Relaxed structures: NbPt on amorphous Al2O3

The learned potential PET-MAD made the oxide and the electrode by melting and quenching. DFT then relaxed the atoms toward forces of 0.1 eV/Å.

A periodic stack of oxide and electrode (Al58Nb37O87Pt36), relaxed in r2SCAN:
218
Lattice="10.5 0 0 0 10.5 0 0 0 28.501" pbc="T T T"
O 8.785 2.467 0.147
Al 1.485 3.128 0.215
O 6.358 6.757 0.327
O 0.842 6.673 0.397
O 8.873 8.373 0.414
Al 8.306 10.135 0.37
O 3.168 2.469 0.538
Al 4.608 1.437 0.74
O 9.028 5.85 0.664
O 0.75 1.306 1.11
Al 5.135 5.723 1.098
O 0.159 3.931 1.151
Al 7.487 7.7 1.262
O 2.297 9.203 1.279
O 6.861 9.317 1.448
O 3.527 6.322 1.466
Al 0.006 5.618 1.746
O 8.517 0.575 1.918
Al 9.164 2.264 1.891
O 5.651 1.321 2.173
O 7.83 3.331 2.509
O 5.768 4.897 2.485
Al 6.868 0.004 2.756
Al 0.866 0.953 2.802
O 7.356 6.887 2.808
Al 2.184 9.346 2.939
Al 7.736 5.076 3.037
O 1.181 6.206 2.968
Al 2.877 6.439 3.086
Al 6.395 2.524 3.309
O 9.46 5.449 3.326
O 2.54 0.569 3.389
O 10.359 2.262 3.371
O 0.438 9.77 3.356
O 2.917 8.042 3.852
O 6.024 9.322 4.002
O 3.452 5.149 4.136
O 7.225 1.176 4.15
Al 5.278 4.894 4.218
Al 6.756 7.69 4.244
O 5.129 3.115 4.43
Al 0.149 6.14 4.446
O 7.108 4.639 4.645
O 5.483 6.594 4.913
Al 0.199 2.984 5.012
Al 0.143 9.403 5.072
Al 2.608 0.829 5.183
O 0.85 4.714 5.298
O 0.591 7.661 5.28
O 8.101 7.909 5.259
O 1.665 2.213 5.471
O 4.327 0.89 5.614
Al 2.488 8.155 5.649
Al 5.376 9.96 5.57
O 9.113 2.718 5.744
Al 2.617 4.856 5.704
O 1.795 9.818 5.712
Al 7.967 1.206 5.782
O 9.335 10.305 5.83
Al 7.809 3.907 6.106
O 4.241 8.721 6.149
Al 4.979 2.497 6.16
O 2.993 6.535 6.348
Al 4.734 7.061 6.447
O 6.746 2.51 6.474
Al 8.215 9.067 6.518
O 6.886 10.259 6.466
O 3.817 3.898 6.638
O 8.13 5.218 7.112
O 5.877 6.986 7.749
O 8.593 8.049 7.878
Al 7.628 6.504 8.138
Nb 3.502 3.476 8.662
Pt 4.423 1.194 8.813
Pt 7.308 0.962 9.021
Pt 9.135 4.698 9.364
Pt 10.226 0.129 9.526
Pt 1.226 3.315 9.719
Nb 5.372 7.312 9.744
Nb 9.563 8.113 9.681
Pt 0.971 6.137 9.82
Nb 2.222 0.916 10.285
Pt 4.843 4.654 10.386
Pt 1.65 8.814 10.42
Nb 7.238 9.447 10.593
Nb 9.028 2.039 10.664
Pt 4.385 9.543 10.732
Nb 5.612 2.07 10.863
Nb 7.541 6.333 10.965
Nb 10.105 4.608 11.637
Pt 3.441 6.948 11.627
Pt 7.349 3.792 11.717
Nb 2.626 4.426 11.798
Nb 0.113 10.222 12.24
Nb 0.768 6.98 12.267
Pt 8.755 8.343 12.442
Pt 3.396 1.47 12.46
Pt 0.802 2.413 12.471
Pt 8.055 0.574 12.718
Nb 5.875 7.706 12.8
Nb 5.543 10.351 12.925
Nb 5.372 5.239 13.111
Nb 2.641 9.211 13.208
Nb 8.416 5.981 13.655
Nb 5.834 2.528 13.791
Nb 8.867 2.861 13.758
Pt 3.099 3.568 14.223
Nb 0.615 4.912 14.303
Nb 3.156 6.732 14.497
Nb 0.33 8.255 14.548
Nb 1.502 1.08 14.753
Nb 7.937 8.667 14.992
Pt 4.753 8.847 15.042
Pt 9.55 0.497 15.059
Pt 4.07 0.931 15.162
Pt 6.781 0.491 15.373
Pt 7.069 4.235 15.374
Nb 6.159 6.684 15.692
Pt 9.455 3.1 16.225
Nb 4.351 4.732 16.228
Nb 9.227 6.069 16.209
Nb 2.394 9.402 16.418
Pt 1.477 6.581 16.543
Pt 1.522 3.841 16.553
Pt 5.851 2.34 17.054
Pt 10.206 8.961 17.06
Nb 3.244 2.175 17.377
Nb 8.354 0.225 17.52
Nb 5.131 10.056 17.496
Nb 0.445 1.173 17.563
Pt 7.672 8.017 17.596
Nb 4.031 7.513 17.695
Nb 7.588 4.307 17.977
Pt 10.233 4.888 18.521
Pt 6.096 6.158 18.625
Pt 2.64 0.262 18.905
Pt 4.361 4.049 18.871
Nb 2.256 5.54 18.922
Pt 1.651 8.254 18.89
Nb 9.693 7.262 19.045
Pt 9.162 2.458 19.101
Pt 1.576 2.881 19.294
Nb 6.701 1.85 19.446
Pt 6.739 9.842 19.556
Pt 4.239 8.859 19.859
Al 6.654 5.558 20.937
O 2.192 5.786 20.925
O 9.66 7.4 21.052
O 6.197 2.039 21.303
O 5.208 4.651 21.645
Al 0.759 6.694 21.618
O 6.856 7.214 21.639
Al 3.624 5.345 21.899
O 7.65 4.6 22.127
Al 6.791 0.467 22.238
Al 8.377 7.988 22.208
Al 5.43 8.175 22.311
O 7.949 9.655 22.303
Al 6.183 3.366 22.597
O 0.151 5.227 22.553
O 4.019 6.977 22.609
O 1.38 7.776 22.819
O 5.268 10.017 22.839
O 2.872 4.433 23.244
Al 8.983 5.114 23.165
O 7.189 1.856 23.425
O 4.571 2.259 23.571
O 9.005 6.986 23.646
Al 1.249 4.834 23.887
Al 2.704 7.282 23.89
Al 4.355 0.499 23.989
O 6.089 7.614 23.959
O 5.947 4.247 24.235
O 2.644 0.885 24.425
Al 2.986 2.847 24.376
O 9.188 3.868 24.372
Al 5.618 5.945 24.546
Al 8.273 2.415 24.662
O 1.312 3.319 24.753
O 1.321 6.355 24.815
Al 10.39 7.51 24.816
O 3.086 8.766 24.932
O 0.266 9.364 25.02
Al 5.51 2.621 25.181
O 4.014 6.386 25.151
Al 1.884 10.037 25.293
O 9.592 1.484 25.399
Al 6.948 8.102 25.421
O 5.205 0.756 25.529
O 7.924 9.481 25.462
Al 0.051 3.021 25.931
O 3.947 3.189 25.91
O 6.726 6.366 25.948
Al 9.395 10.239 25.851
O 7.101 2.549 25.966
Al 4.082 7.825 26.096
O 9.681 7.353 26.399
O 5.56 8.696 26.469
O 10.072 4.362 26.886
Al 5.711 10.399 26.974
O 1.921 10.159 27.114
O 1.008 2.209 27.247
Al 6.503 5.61 27.469
O 3.194 7.691 27.603
O 9.691 10.382 27.619
Al 7.195 2.418 27.747
Al 3.942 3.559 27.661
O 7.116 0.518 27.824
O 7.419 4.259 27.884
Al 0.69 0.66 27.976
O 2.398 4.555 28.008
O 4.867 5.069 27.965
O 5.431 2.483 28.091
Al 9.832 7.137 28.068
Al 9.153 4.213 28.299
Al 3.012 9.354 28.275
O 4.433 10.41 28.293
Al 2.476 6.257 28.439

A periodic stack of oxide and electrode (Al58Nb37O87Pt36), relaxed in r2SCAN:
218
Lattice="10.5 0 0 0 10.5 0 0 0 27.4617" pbc="T T T"
O 10.109 0.667 0.113
O 7.423 2.284 0.289
O 7.001 7.365 0.427
O 2.416 9.577 0.412
O 2.546 1.52 0.571
Al 2.311 7.633 0.763
Al 0.563 9.743 0.826
Al 8.467 0.969 0.899
O 4.184 7.574 0.985
O 5.34 3.41 1.085
Al 7.099 4.074 1.079
O 0.375 2.921 1.291
Al 1.512 4.434 1.348
O 0.707 8.139 1.611
O 2.167 6.185 1.838
Al 2.741 0.383 1.951
O 10.446 5.164 2.024
O 6.719 5.497 2.22
Al 7.342 7.127 2.179
Al 9.766 3.603 2.427
O 1.034 0.178 2.489
O 8.775 0.551 2.534
Al 4.303 3.174 2.498
O 8.041 3.548 2.484
O 2.777 3.993 2.541
Al 0.238 6.781 2.642
Al 4.479 7.957 2.686
O 3.84 1.516 2.968
O 8.937 7.229 3.016
O 6.213 8.283 3.026
O 3.74 9.553 2.984
Al 10.181 0.832 3.496
Al 2.684 5.49 3.538
O 10.154 2.608 3.833
Al 7.045 4.511 3.799
O 4.099 6.593 3.814
O 5.255 3.858 3.863
Al 4.301 0.32 4.147
O 1.26 6.418 4.144
O 6.057 0.296 4.628
O 9.102 5.071 4.629
Al 6.439 9.063 4.645
O 6.868 6.161 4.737
Al 8.582 6.786 4.789
O 7.494 3.113 5.02
Al 9.241 3.436 5.135
O 2.696 4.155 5.068
O 9.998 0.214 5.229
Al 5.224 6.543 5.274
O 7.943 8.593 5.276
Al 4.417 3.872 5.475
O 5.069 8.319 5.594
O 3.46 0.069 5.665
Al 6.642 1.72 5.653
O 10.01 7.505 5.718
Al 1.073 6.733 5.862
Al 9.467 9.161 5.928
O 4.958 2.254 6.037
O 10.386 2.79 6.327
Al 1.53 3.618 6.331
O 4.836 5.282 6.351
O 2.208 7.87 6.582
Al 3.622 8.973 6.579
O 1 5.234 6.815
Al 9.75 1.141 6.916
O 7.91 1.325 6.857
Al 3.763 1.28 7.041
O 2.463 2.481 7.284
O 9.751 9.742 7.574
Pt 8.461 5.625 8.661
Nb 0.546 5.557 8.813
Nb 1.77 7.904 8.82
Pt 3.268 10.104 8.772
Pt 5.936 10.195 8.759
Nb 7.505 1.739 8.903
Pt 5.138 2.742 9.11
Pt 9.925 3.003 9.063
Pt 4.267 7.393 9.082
Pt 6.917 7.753 9.052
Nb 9.527 8.206 9.182
Pt 3.12 4.958 9.392
Nb 0.329 0.144 9.456
Nb 2.224 2.121 9.488
Nb 5.881 5.262 9.499
Pt 8.095 10.3 10.467
Nb 4.612 0.655 10.834
Nb 8.796 4.933 11.039
Nb 1.111 4.214 11.208
Nb 2.139 9.632 11.192
Pt 6.844 3.038 11.284
Nb 5.45 8.364 11.286
Nb 9.586 1.825 11.358
Pt 0.391 7.069 11.378
Nb 4.068 3.617 11.495
Nb 3.035 6.645 11.547
Pt 8.141 7.736 11.551
Pt 6.007 5.75 12.026
Nb 1.789 1.429 12.562
Nb 9.91 9.392 12.71
Nb 7.043 10.441 12.889
Pt 5.113 1.737 13.101
Pt 10.126 3.8 13.326
Pt 1.792 8.434 13.503
Nb 4.041 9.714 13.524
Pt 2.49 3.933 13.588
Nb 8.782 6.227 13.587
Pt 6.495 7.952 13.819
Nb 7.6 2.915 13.853
Pt 9.77 1.229 14.037
Nb 1.013 6.025 14.101
Nb 4.142 6.656 14.126
Pt 6.588 5.401 14.771
Pt 3.124 1.526 14.929
Nb 4.771 3.656 14.884
Pt 8.203 9.766 15.143
Pt 10.381 8.123 15.331
Pt 6.03 1.244 15.582
Nb 0.82 3.01 15.629
Nb 1.14 10.465 15.556
Pt 9.077 4.453 15.792
Nb 5.606 8.967 16.028
Pt 2.661 5.126 16.131
Nb 8.092 7.163 16.195
Nb 2.612 7.904 16.16
Nb 8.6 1.551 16.66
Nb 6.814 3.614 17.037
Pt 3.688 0.047 17.134
Nb 5.221 5.801 17.063
Nb 3.752 2.782 17.328
Nb 0.171 6.212 17.301
Pt 9.22 9.269 17.692
Pt 0.468 1.068 17.801
Pt 6.657 0.012 17.883
Pt 1.26 3.659 18.083
Pt 4.284 8.028 18.246
Nb 1.393 9.076 18.286
Pt 7.981 5.632 18.378
Pt 9.126 3.141 18.616
Nb 2.378 6.062 18.625
Nb 7.04 8.049 18.679
Pt 5.027 4.089 19.021
Pt 0.306 7.187 19.688
Al 3.891 10.23 19.665
O 2.172 9.864 20.073
O 4.465 1.223 20.527
O 7.662 8.242 20.545
O 7.558 0.57 20.61
O 10.018 0.542 20.931
Al 8.867 1.952 20.902
O 5.037 9.385 20.895
Al 8.764 9.691 20.996
O 4.884 3.746 21.107
Al 5.917 0.444 21.246
O 1.946 1.803 21.169
Al 1.2 0.198 21.282
Al 7.527 6.618 21.344
O 9.861 3.472 21.424
O 10.108 8.441 21.425
Al 3.612 2.504 21.456
O 5.695 6.607 21.508
Al 0.995 3.119 21.878
O 7.491 4.855 21.867
Al 4.679 8.009 21.947
O 2.451 4.102 22.015
Al 5.728 4.907 22.037
O 2.995 7.864 22.223
O 8.34 2.119 22.724
O 8.361 9.682 22.831
O 6.065 0.867 22.913
Al 8.611 3.89 22.944
O 8.077 7.119 22.992
Al 9.452 8.246 23.046
O 1.315 10.188 23.027
O 3.945 2.415 23.279
Al 1.881 8.48 23.381
O 0.863 2.407 23.549
Al 3.409 4.093 23.486
O 5.45 8.433 23.561
Al 7.843 0.691 23.692
O 4.981 4.912 23.651
O 9.899 4.612 23.983
O 0.331 7.798 24.066
Al 6.98 7.788 24.22
Al 0.686 0.818 24.314
Al 5.164 1.533 24.325
O 7.573 4.097 24.555
Al 0.73 3.742 24.677
O 2.299 4.619 24.74
O 9.493 0.419 24.773
Al 4.316 9.062 24.793
O 2.734 8.484 24.88
O 4.063 0.291 25.077
O 6.735 0.641 25.176
Al 5.962 4.703 25.199
O 6.602 6.474 25.37
O 8.156 8.433 25.413
O 5.331 2.959 25.621
Al 8.96 4.442 25.687
O 1.596 1.118 25.806
Al 0.408 7.385 25.828
O 10.305 3.255 26.102
O 9.597 6.197 26.116
O 5.333 8.693 26.21
Al 9.118 9.862 26.162
Al 2.83 5.284 26.323
O 4.568 5.63 26.413
Al 7.974 6.761 26.52
Al 6.25 10.178 26.582
Al 3.103 0.489 26.665
O 1.867 6.769 26.682
O 10.466 8.853 26.709
O 7.715 4.87 27.05
Al 5.325 7.131 27.101
Al 0.903 2.167 27.242
Al 5.705 2.281 27.23
O 2.104 4.029 27.235
O 5.003 0.673 27.396
O 7.803 10.111 27.403

A periodic stack of oxide and electrode (Al58Nb37O87Pt36), relaxed in r2SCAN:
218
Lattice="10.5 0 0 0 10.5 0 0 0 28.0991" pbc="T T T"
O 8.567 8.317 0.064
O 0.752 0.684 0.31
O 6.215 10.479 0.302
O 5.927 7.348 0.379
O 8.423 1.79 0.473
Al 6.654 5.79 0.571
Al 6.847 8.814 0.569
Al 9.641 7.089 0.752
Al 9.939 1.391 1.235
Al 3.597 6.001 1.193
Al 2.242 1.338 1.305
O 5.134 4.945 1.277
Al 2.126 8.679 1.421
O 8.203 6.25 1.557
Al 7.249 0.815 1.725
O 0.641 7.622 1.707
O 3.23 2.691 1.977
O 6.133 2.116 2.093
Al 4.934 3.317 2.2
O 3.37 7.598 2.204
O 7.181 9.454 2.218
O 2.361 5.189 2.294
O 2.385 10.265 2.251
O 0.724 2.017 2.429
O 8.989 0.811 2.621
Al 1.256 6.406 2.971
Al 8.475 5.93 3.22
O 10.223 5.624 3.294
Al 2.553 3.572 3.387
Al 10.183 1.283 3.809
O 4.331 4.046 3.753
O 8.136 4.335 3.877
Al 7.131 8.903 3.875
Al 2.344 0.164 3.99
Al 3.762 7.816 4.05
O 8.22 7.4 4.163
O 5.615 7.983 4.21
O 2.782 1.812 4.433
O 1.863 7.314 4.367
Al 10.063 4.313 4.518
O 0.656 10.486 4.605
O 1.425 4.295 4.664
O 3.433 9.507 4.734
O 7.526 10.284 4.821
O 9.988 2.578 4.936
Al 4.58 4.822 5.292
O 4.042 6.512 5.37
O 5.577 1.844 5.499
Al 7.632 4.211 5.594
Al 3.93 2.023 5.777
O 6.213 5.261 5.774
Al 7.024 1.016 5.936
O 9.138 5.304 5.894
Al 8.736 7.089 5.871
Al 5.675 7.214 5.887
Al 1.381 7.355 6.095
O 10.193 8.036 6.115
Al 0.264 9.762 6.249
O 7.933 2.597 6.28
O 3.561 3.734 6.257
Al 1.857 4.219 6.415
O 7.27 7.705 6.616
Al 3.526 9.621 6.562
O 1.869 8.979 6.742
Al 9.68 2.258 6.83
O 4.972 8.688 6.838
O 1.461 5.856 7.04
O 9.872 0.493 7.054
O 3.582 0.828 7.091
O 0.865 2.956 7.099
O 7.191 0.033 7.454
Al 6.479 8.937 7.822
Pt 3.825 6.777 9.045
Nb 8.399 0.41 9.108
Nb 3.889 1.608 9.06
Nb 1.084 2.917 9.16
Nb 1.535 5.6 9.189
Pt 6.557 6.769 9.202
Pt 8.86 2.925 9.295
Nb 6.432 4.143 9.59
Pt 3.661 4.044 9.657
Pt 6.219 1.63 10.191
Pt 8.621 5.415 10.3
Pt 6.175 9.352 10.32
Pt 10.361 9.443 10.257
Pt 2.223 0.38 10.374
Nb 2.47 8.24 10.746
Nb 8.314 7.99 10.806
Pt 10.408 1.497 11.055
Pt 0.269 6.895 11.114
Nb 5.054 7.018 11.275
Nb 0.175 4.146 11.57
Nb 2.646 2.782 11.912
Pt 5.296 4.317 11.864
Nb 4.32 10.348 11.915
Nb 8.099 0.312 11.981
Nb 7.959 3.035 12.08
Pt 2.725 5.629 12.472
Nb 7.639 5.967 12.743
Nb 0.821 9.884 12.798
Pt 5.639 1.721 12.918
Nb 6.264 8.624 13.345
Pt 3.271 8.361 13.372
Pt 10.067 1.702 13.63
Pt 9.027 8.433 13.622
Nb 0.512 6.549 13.733
Nb 4.992 6.209 13.972
Pt 2.316 1.088 14.189
Nb 1.301 3.76 14.211
Pt 9.296 4.42 14.204
Pt 6.629 4.063 14.336
Nb 4.06 3.557 14.361
Nb 7.666 1.351 14.639
Nb 4.621 0.339 15.111
Nb 10.016 10.178 15.438
Nb 2.65 6.064 15.493
Nb 7.849 6.575 15.49
Pt 7.225 9.428 15.64
Nb 2.097 8.877 15.705
Pt 4.696 8.182 15.848
Pt 10.332 2.385 16.247
Pt 10.377 7.554 16.214
Pt 5.683 2.41 16.459
Nb 2.72 3.122 16.522
Nb 8.078 3.721 16.526
Nb 5.243 5.194 16.659
Nb 0.237 4.991 16.752
Pt 1.739 0.586 16.91
Pt 7.974 0.99 17.356
Nb 5.811 9.998 17.735
Nb 8.414 6.133 18.036
Pt 6.169 7.355 18.012
Pt 8.633 8.834 18.073
Pt 4.01 1.258 18.151
Pt 2.39 5.47 18.255
Pt 3.52 7.878 18.528
Nb 10.274 0.456 18.572
Nb 1.578 2.925 18.818
Pt 4.298 3.749 18.765
Pt 6.888 3.875 18.788
Nb 0.763 7.792 18.753
Pt 9.361 2.904 18.877
Nb 2.592 10.031 19.127
Pt 0.004 5.317 19.421
Nb 5.149 5.855 19.788
Al 8.303 9.586 20.352
O 9.686 0.248 20.721
O 0.46 8.386 20.828
Al 8.302 1.915 20.913
O 7.28 0.342 21.19
O 2.657 9.976 21.172
O 6.623 5.835 21.308
Al 3.509 8.067 21.31
O 6.927 3.172 21.378
O 3.722 6.186 21.355
Al 0.771 10.175 21.422
O 4.784 1.151 21.483
O 1.317 1.627 21.525
O 5.318 8.636 21.524
O 9.489 5.695 21.613
O 8.198 8.253 21.649
Al 9.808 7.421 21.713
Al 3.051 1.383 21.827
O 3.551 3.285 21.846
Al 8.037 4.58 21.846
Al 5.298 2.805 21.879
O 9.239 3.031 22.027
Al 6.618 7.463 21.972
Al 5.786 10.322 21.985
Al 2.922 4.873 22.337
Al 0.433 2.873 22.415
O 1.16 4.53 22.662
O 2.999 7.891 23.101
O 0.791 9.877 23.195
O 0.068 7.24 23.341
Al 10.168 5.491 23.454
O 3.066 1.033 23.592
O 8.245 5.177 23.589
O 5.467 2.724 23.66
O 6.089 7.192 23.663
O 5.614 10.335 23.728
O 3.804 5.243 23.883
Al 1.406 8.276 24.046
O 0.494 2.217 24.053
Al 4.267 6.978 24.065
Al 1.506 0.591 24.333
Al 4.611 1.305 24.476
Al 7.145 6.08 24.661
Al 4.853 4.013 24.758
O 10.483 4.944 25.159
Al 5.599 9.38 25.263
O 2.017 9.477 25.337
O 5.956 5.123 25.421
O 3.868 2.764 25.506
O 1.801 6.972 25.468
O 4.387 8.023 25.524
Al 0.254 3.131 25.568
O 8.394 6.691 25.791
O 4.764 0.283 25.966
O 1.379 1.295 26.048
O 7.093 9.066 25.987
O 10.089 9.364 26.25
O 9.199 3.28 26.41
Al 2.837 8.055 26.436
Al 8.638 8.449 26.364
Al 9.11 5.169 26.529
Al 2.662 2.392 26.663
O 1.597 3.817 26.698
Al 1.423 5.666 26.669
Al 1.01 10.15 26.869
O 6.159 2.436 27.046
Al 7.739 2.942 27.409
Al 5.199 1.081 27.481
O 10.345 5.985 27.611
O 7.677 4.739 27.666
O 2.82 6.352 27.712
O 2.203 9.027 27.806
O 3.412 1.446 27.955

A periodic stack of oxide and electrode (Al58Nb37O87Pt36), relaxed in r2SCAN:
218
Lattice="10.5 0 0 0 10.5 0 0 0 27.8101" pbc="T T T"
O 9.076 5.59 0.027
O 6.044 6.456 0.183
O 8.289 0.337 0.309
O 5.349 3.054 0.379
Al 7.833 6.86 0.412
Al 5.124 4.971 0.487
O 3.406 5.237 1.017
Al 5.439 7.971 0.956
O 7.194 8.569 1.002
O 3.67 8.435 1.119
O 4.583 0.554 1.173
Al 6.902 3.071 1.213
O 0.814 6.33 1.311
Al 2.891 10.129 1.289
Al 0.775 2.065 1.378
O 1.541 3.599 1.448
Al 2.134 7.571 1.561
O 6.482 4.599 1.918
Al 8.537 0.677 1.998
O 2.22 1.147 1.957
O 1.405 9.151 2.075
O 8.383 6.702 2.191
O 7.042 1.664 2.279
Al 2.18 4.986 2.399
O 9.96 1.632 2.504
Al 5.563 0.738 2.625
Al 10.084 6.184 2.669
O 5.908 7.238 2.714
O 8.876 9.61 2.684
Al 7.477 8.396 2.779
O 2.655 6.805 3.078
Al 2.897 2.251 3.184
O 6.179 9.734 3.196
Al 6.763 5.756 3.268
Al 0.013 9.233 3.266
O 3.349 3.958 3.366
O 0.674 5.021 3.554
O 4.441 1.476 3.764
O 10.188 7.582 3.753
O 1.522 2.164 4.273
Al 10.289 1.624 4.366
O 8.21 5.44 4.445
O 5.843 4.814 4.613
O 10.493 10.356 4.629
Al 3.046 7.347 4.706
O 7.504 8.081 4.657
O 8.589 2.139 4.796
Al 6.014 9.076 4.848
Al 4.137 4.429 4.895
Al 9.043 7.169 5.156
O 4.361 8.496 5.168
Al 7.46 3.913 5.269
Al 1.149 5.115 5.269
O 2.928 5.693 5.389
Al 4.791 1.534 5.596
O 6.092 0.136 5.709
O 1.975 8.278 5.843
O 6.325 2.563 5.864
O 3.714 3.012 5.885
O 10.434 6.175 5.916
Al 7.513 1.251 6.01
Al 2.041 2.164 6.001
O 3.208 0.639 6.124
O 9.668 8.47 6.313
O 0.285 1.572 6.375
O 1.142 3.781 6.377
Al 10.079 10.229 6.428
Al 3.329 9.378 6.507
O 8.483 3.807 6.796
Al 0.588 7.536 6.866
O 8.6 0.481 7.143
Al 10.168 3.165 7.206
O 0.449 10.04 8.007
Pt 4.795 3.965 8.257
Nb 7.361 4.073 8.529
Nb 3.697 6.331 8.721
Pt 6.49 7.277 8.846
Pt 4.082 8.993 8.825
Pt 8.986 6.047 8.942
Pt 1.166 6.521 9.027
Nb 9.587 0.836 9.172
Nb 1.574 9.05 9.273
Pt 6.605 1.864 9.623
Pt 10.191 3.485 9.629
Nb 6.385 9.775 9.799
Nb 3.834 1.862 10.103
Pt 8.817 8.437 10.208
Pt 1.245 1.561 10.772
Nb 5.154 4.187 10.774
Nb 2.114 4.526 10.836
Nb 4.704 7.224 10.994
Nb 7.288 6.06 11.058
Nb 10.174 5.817 11.273
Nb 8.076 3.448 11.351
Nb 8.326 0.527 11.538
Nb 3.348 10.122 11.472
Pt 2.013 7.353 11.559
Nb 0.399 9.564 11.658
Nb 5.757 1.582 12.293
Pt 5.883 9.402 12.29
Nb 0.117 3.115 12.651
Nb 8.246 8.219 12.726
Nb 3.305 2.723 12.907
Pt 3.823 5.493 12.879
Pt 1.474 0.876 13.5
Pt 6.04 6.976 13.491
Pt 8.607 5.53 13.553
Pt 0.125 7.572 13.613
Nb 3.347 8.193 13.626
Nb 6.137 4.249 13.692
Nb 1.302 5.212 13.71
Pt 8.133 2.037 13.752
Pt 9.494 10.23 13.946
Pt 4.147 0.22 13.976
Nb 6.539 9.382 15.013
Pt 5.774 1.966 15.22
Pt 1.465 9.239 15.226
Pt 3.829 4.09 15.263
Pt 1.07 3.547 15.707
Nb 8.77 3.739 15.655
Nb 4.85 6.647 15.831
Nb 7.419 6.678 15.848
Nb 0.179 1.081 15.946
Nb 2.26 6.582 15.859
Nb 3.112 1.554 15.993
Pt 10.161 5.937 15.968
Nb 9.449 8.578 16.01
Pt 3.967 9.203 16.274
Nb 8.005 0.938 16.387
Nb 5.935 3.85 17.055
Nb 5.721 0.361 17.592
Pt 1.484 10.031 17.735
Pt 7.533 8.904 17.778
Pt 8.211 4.943 17.861
Pt 3.404 5.04 17.882
Pt 9.567 2.483 18.1
Pt 0.5 7.572 18.07
Pt 1.694 2.376 18.179
Nb 0.626 4.883 18.185
Pt 5.942 6.464 18.16
Nb 3.066 7.57 18.298
Pt 4.29 2.517 18.609
Pt 7.033 2.303 18.727
Nb 9.63 10.309 18.669
Nb 3.494 0.12 19.034
Pt 5.272 8.842 19.296
O 9.984 5.333 19.87
Al 0.222 6.957 20.584
O 10.436 0.124 20.685
O 2.87 0.36 20.949
Al 9.218 4.234 20.998
O 7.967 1.42 21.174
O 7.458 3.994 21.248
O 1.638 8.097 21.182
Al 1.39 9.821 21.246
O 9.416 7.775 21.424
O 10.405 2.996 21.518
Al 9.618 1.366 21.603
O 1.265 5.726 21.621
Al 3.634 1.686 21.812
O 5.078 2.708 21.788
Al 6.802 2.436 21.913
O 6.641 7.001 22.094
Al 1.237 4.045 22.212
O 2.739 3.152 22.254
Al 7.336 5.377 22.39
O 9.108 5.203 22.54
Al 2.304 6.965 22.49
Al 8.108 8.061 22.511
O 3.821 8.175 22.718
Al 4.313 4.057 22.814
O 3.712 5.753 22.773
O 1.627 10.174 23.019
Al 5.094 6.931 23.066
O 7.492 9.499 23.204
O 4.121 0.735 23.32
O 5.968 4.813 23.303
O 9.606 0.906 23.353
Al 3.318 9.668 23.447
O 6.763 1.751 23.658
O 0.772 4.469 23.822
Al 10.12 6.015 23.89
Al 7.956 0.424 24.005
O 8.539 7.082 23.999
O 1.128 7.278 23.959
Al 0.611 0.561 24.175
Al 5.132 1.726 24.431
O 4.524 3.364 24.495
O 5.641 6.824 24.772
O 1.275 1.97 25.04
O 3.196 9.055 25.111
Al 5.42 4.916 25.19
Al 0.49 3.649 25.328
Al 7.375 6.851 25.31
Al 1.46 8.371 25.414
O 9.835 5.454 25.578
O 0.758 10.036 25.578
O 8.049 0.31 25.777
O 9.402 2.93 25.754
O 7.137 5.065 25.803
O 4.87 0.925 26.01
Al 4.181 9.758 26.386
Al 8.596 4.364 26.544
Al 1.598 1.056 26.583
O 4.344 4.818 26.621
O 7.995 7.845 26.629
O 1.274 4.542 26.707
Al 8.92 1.56 26.911
O 1.199 7.467 26.858
O 5.598 9.117 27.117
O 2.844 2.387 27.204
Al 0.274 6.005 27.18
Al 7.429 9.52 27.161
O 2.761 10.365 27.325
Al 2.783 4.16 27.471
O 0.202 1.459 27.624
Al 4.407 1.708 27.591
O 8.107 3.01 27.773
